Relaxed surfaces of SiMnFe2 (Fm-3m)

Miller indices refer to the conventional cell with roughly a = 5.6 Å. A slab's termination, or an adsorbate's site, needn't be the most stable one. Unless it was free, the lattice is the bulk crystal's, which may come from another functional.

A (110) slab (20 Fe, 10 Mn and 10 Si atoms), relaxed in r2SCAN:
40
Lattice="6.809 0 0 2.2697 6.4542 0 0 0 22.1424" pbc="T T F"
Fe 4.623 0.822 7.017
Fe 6.725 2.405 7.017
Fe 2.353 4.049 7.017
Fe 4.456 5.632 7.017
Mn 2.27 1.614 7.068
Mn 6.809 4.841 7.068
Si 0 0 7.193
Si 4.539 3.227 7.193
Si 3.405 0 9.089
Fe 1.143 0.779 9.103
Mn 5.674 1.614 9.108
Fe 3.396 2.448 9.103
Si 1.135 3.227 9.089
Fe 5.683 4.006 9.103
Mn 3.405 4.841 9.108
Fe 7.935 5.675 9.103
Si 0 0 11.071
Fe 4.534 0.775 11.071
Mn 2.27 1.614 11.071
Fe 6.814 2.452 11.071
Si 4.539 3.227 11.071
Fe 2.265 4.002 11.071
Mn 6.809 4.841 11.071
Fe 4.544 5.68 11.071
Fe 1.143 0.779 13.039
Mn 5.674 1.614 13.034
Fe 3.396 2.448 13.039
Fe 5.683 4.006 13.039
Mn 3.405 4.841 13.034
Fe 7.935 5.675 13.039
Si 3.405 0 13.054
Si 1.135 3.227 13.054
Si 0 0 14.95
Si 4.539 3.227 14.95
Fe 4.623 0.822 15.125
Mn 2.27 1.614 15.074
Fe 6.725 2.405 15.125
Fe 2.353 4.049 15.125
Mn 6.809 4.841 15.074
Fe 4.456 5.632 15.125

A (110) slab with C added as an adsorbate (1 C, 20 Fe, 10 Mn and 10 Si atoms), relaxed in r2SCAN with the first 24 atoms held:
41
Lattice="6.809 0 0 2.2697 6.4542 0 0 0 22.1424" pbc="T T F"
Fe 4.623 0.822 5.767
Mn 2.27 1.614 5.818
Fe 6.725 2.405 5.767
Fe 2.353 4.049 5.767
Mn 6.809 4.841 5.818
Fe 4.456 5.632 5.767
Si 0 0 5.943
Si 4.539 3.227 5.943
Si 3.405 0 7.839
Si 1.135 3.227 7.839
Fe 1.143 0.779 7.853
Mn 5.674 1.614 7.858
Fe 3.396 2.448 7.853
Fe 5.683 4.006 7.853
Mn 3.405 4.841 7.858
Fe 7.935 5.675 7.853
Si 0 0 9.821
Fe 4.534 0.775 9.821
Mn 2.27 1.614 9.821
Fe 6.814 2.452 9.821
Si 4.539 3.227 9.821
Fe 2.265 4.002 9.821
Mn 6.809 4.841 9.821
Fe 4.544 5.68 9.821
Si 3.404 0 11.769
Fe 1.16 0.763 11.804
Mn 5.688 1.615 11.779
Fe 3.397 2.432 11.812
Si 1.135 3.228 11.787
Fe 5.68 4.025 11.812
Mn 3.389 4.84 11.776
Fe 7.918 5.693 11.806
Si 6.807 0.006 13.71
Si 4.537 3.231 13.727
Fe 6.811 2.478 13.802
Fe 2.266 3.988 13.807
Fe 4.762 0.971 13.937
Mn 2.338 1.55 13.888
Mn 6.736 4.912 13.891
Fe 4.311 5.492 13.928
C 3.4 0.004 14.606

A (110) slab with O added as an adsorbate (20 Fe, 10 Mn, 1 O and 10 Si atoms), relaxed in r2SCAN with the first 24 atoms held:
41
Lattice="6.809 0 0 2.2697 6.4542 0 0 0 22.1424" pbc="T T F"
Fe 4.623 0.822 5.767
Mn 2.27 1.614 5.818
Fe 6.725 2.405 5.767
Fe 2.353 4.049 5.767
Mn 6.809 4.841 5.818
Fe 4.456 5.632 5.767
Si 0 0 5.943
Si 4.539 3.227 5.943
Si 3.405 0 7.839
Si 1.135 3.227 7.839
Fe 1.143 0.779 7.853
Mn 5.674 1.614 7.858
Fe 3.396 2.448 7.853
Fe 5.683 4.006 7.853
Mn 3.405 4.841 7.858
Fe 7.935 5.675 7.853
Si 0 0 9.821
Fe 4.534 0.775 9.821
Mn 2.27 1.614 9.821
Fe 6.814 2.452 9.821
Si 4.539 3.227 9.821
Fe 2.265 4.002 9.821
Mn 6.809 4.841 9.821
Fe 4.544 5.68 9.821
Si 3.406 0.001 11.72
Fe 1.172 0.764 11.804
Mn 5.672 1.594 11.799
Fe 3.393 2.425 11.818
Si 1.134 3.225 11.755
Fe 5.684 4.025 11.821
Mn 3.41 4.865 11.809
Fe 7.903 5.69 11.808
Si 4.533 3.22 13.696
Si 2.27 6.448 13.679
Fe 6.809 2.47 13.793
Fe 2.255 3.964 13.782
Mn 2.327 1.504 13.963
Mn 6.736 4.933 13.963
Fe 4.823 0.988 14.138
Fe 4.232 5.434 14.203
O 5.671 6.447 14.879

A (110) slab (20 Fe, 10 Mn and 10 Si atoms, net moment 1.1 μB), relaxed in r2SCAN with the first 24 atoms held:
40
Lattice="6.809 0 0 2.2697 6.4542 0 0 0 22.1424" pbc="T T F"
Fe 4.623 0.822 5.767
Mn 2.27 1.614 5.818
Fe 6.725 2.405 5.767
Fe 2.353 4.049 5.767
Mn 6.809 4.841 5.818
Fe 4.456 5.632 5.767
Si 0 0 5.943
Si 4.539 3.227 5.943
Si 3.405 0 7.839
Si 1.135 3.227 7.839
Fe 1.143 0.779 7.853
Mn 5.674 1.614 7.858
Fe 3.396 2.448 7.853
Fe 5.683 4.006 7.853
Mn 3.405 4.841 7.858
Fe 7.935 5.675 7.853
Si 0 0 9.821
Fe 4.534 0.775 9.821
Mn 2.27 1.614 9.821
Fe 6.814 2.452 9.821
Si 4.539 3.227 9.821
Fe 2.265 4.002 9.821
Mn 6.809 4.841 9.821
Fe 4.544 5.68 9.821
Fe 1.143 0.776 11.786
Mn 5.674 1.613 11.797
Fe 3.395 2.452 11.786
Si 1.136 3.228 11.807
Fe 5.682 4.01 11.788
Mn 3.404 4.841 11.763
Fe 7.935 5.67 11.788
Si 5.673 6.453 11.805
Si 6.785 0.027 13.7
Si 4.562 3.198 13.7
Fe 4.575 0.795 13.806
Mn 2.269 1.614 13.821
Fe 6.77 2.429 13.808
Mn 6.809 4.839 13.845
Fe 2.386 4.065 13.893
Fe 4.424 5.616 13.893
